Relaxed crystal structures

KFeH3 (P63/mmc), relaxed in r2SCAN:
{"group": "P6_3/mmc", "cell": {"a": 5.729, "c": 4.592}, "sites": [["K", "2c", "1/3", "2/3", 0.25], ["Fe", "2a", 0, 0, 0], ["H", "6h", 0.8703, 0.7406, 0.25]]}

FeCo3N (Pm-3m), relaxed in r2SCAN:
{"group": "Pm-3m", "cell": {"a": 3.717}, "sites": [["Fe", "1a", 0, 0, 0], ["Co", "3c", 0, 0.5, 0.5], ["N", "1b", 0.5, 0.5, 0.5]]}

SrFeO3 (Pm-3m), relaxed in r2SCAN:
{"group": "Pm-3m", "cell": {"a": 3.829}, "sites": [["Sr", "1a", 0, 0, 0], ["O", "3c", 0, 0.5, 0.5], ["Fe", "1b", 0.5, 0.5, 0.5]]}

BaFeO3 (Pm-3m), relaxed in r2SCAN:
{"group": "Pm-3m", "cell": {"a": 3.939}, "sites": [["Ba", "1a", 0, 0, 0], ["O", "3c", 0, 0.5, 0.5], ["Fe", "1b", 0.5, 0.5, 0.5]]}

FeNi3N (Pm-3m), relaxed in r2SCAN:
{"group": "Pm-3m", "cell": {"a": 3.73}, "sites": [["Fe", "1a", 0, 0, 0], ["Ni", "3c", 0, 0.5, 0.5], ["N", "1b", 0.5, 0.5, 0.5]]}

MnFeCo3 (R3m), relaxed in r2SCAN:
{"group": "R3m", "cell": {"a": 4.021, "c": 12.392}, "sites": [["Fe", "3a", 0, 0, 0], ["Mn", "3a", 0, 0, 0.2069], ["Co", "3a", 0, 0, 0.4077], ["Co", "3a", 0, 0, 0.6067], ["Co", "3a", 0, 0, 0.8021]]}

FeCo3Pt (Cm), relaxed in r2SCAN:
{"group": "Cm", "cell": {"a": 8.158, "b": 3.635, "c": 5.777, "beta": 135.01}, "sites": [["Pt", "2a", 0, 0, 0], ["Fe", "2a", 0.4028, 0, 0.209], ["Co", "2a", 0.2011, 0, 0.5982], ["Co", "2a", 0.5922, 0, 0.7857], ["Co", "2a", 0.8126, 0, 0.4143]]}

FeCo3H (I4mm), relaxed in r2SCAN:
{"group": "I4mm", "cell": {"a": 3.585, "c": 7.152}, "sites": [["Fe", "2a", 0, 0, 0], ["H", "2a", 0, 0, 0.2608], ["Co", "2a", 0, 0, 0.5157], ["Co", "4b", 0, 0.5, 0.2566]]}

FeCo3Ga (R3m), relaxed in r2SCAN:
{"group": "R3m", "cell": {"a": 4.013, "c": 12.42}, "sites": [["Fe", "3a", 0, 0, 0], ["Ga", "3a", 0, 0, 0.2062], ["Co", "3a", 0, 0, 0.4082], ["Co", "3a", 0, 0, 0.6077], ["Co", "3a", 0, 0, 0.803]]}

FeCo3Pt (R3m), relaxed in r2SCAN:
{"group": "R3m", "cell": {"a": 4.106, "c": 12.563}, "sites": [["Fe", "3a", 0, 0, 0], ["Pt", "3a", 0, 0, 0.2059], ["Co", "3a", 0, 0, 0.4162], ["Co", "3a", 0, 0, 0.6146], ["Co", "3a", 0, 0, 0.7991]]}

MnFeCo3 (Cm), relaxed in r2SCAN:
{"group": "Cm", "cell": {"a": 9.074, "b": 2.837, "c": 6.429, "beta": 135.44}, "sites": [["Mn", "2a", 0, 0, 0], ["Fe", "2a", 0.3922, 0, 0.2068], ["Co", "2a", 0.1921, 0, 0.5935], ["Co", "2a", 0.6032, 0, 0.7997], ["Co", "2a", 0.8022, 0, 0.4138]]}

MnFeCo3 (I4mm), relaxed in r2SCAN:
{"group": "I4mm", "cell": {"a": 2.842, "c": 14.31}, "sites": [["Fe", "2a", 0, 0, 0], ["Mn", "2a", 0, 0, 0.1992], ["Co", "2a", 0, 0, 0.3985], ["Co", "2a", 0, 0, 0.5945], ["Co", "2a", 0, 0, 0.8055]]}

MnFeCo3 (P2/m), relaxed in r2SCAN:
{"group": "P2/m", "cell": {"a": 6.399, "b": 2.837, "c": 6.373, "beta": 90.22}, "sites": [["Co", "1a", 0, 0, 0], ["Fe", "2m", 0.2022, 0, 0.4043], ["Mn", "2m", 0.4015, 0, 0.8019], ["Co", "1h", 0.5, 0.5, 0.5], ["Co", "2n", 0.7134, 0.5, 0.8962], ["Co", "2n", 0.9071, 0.5, 0.2986]]}

MnFeCo3 (C2/m), relaxed in r2SCAN:
{"group": "C2/m", "cell": {"a": 12.089, "b": 4.03, "c": 4.932, "beta": 105.79}, "sites": [["Co", "2a", 0, 0, 0], ["Fe", "4i", 0.2002, 0, 0.7965], ["Mn", "4i", 0.3996, 0, 0.597], ["Co", "2c", 0, 0, 0.5], ["Co", "4i", 0.1986, 0, 0.2922], ["Co", "4i", 0.3994, 0, 0.0955]]}
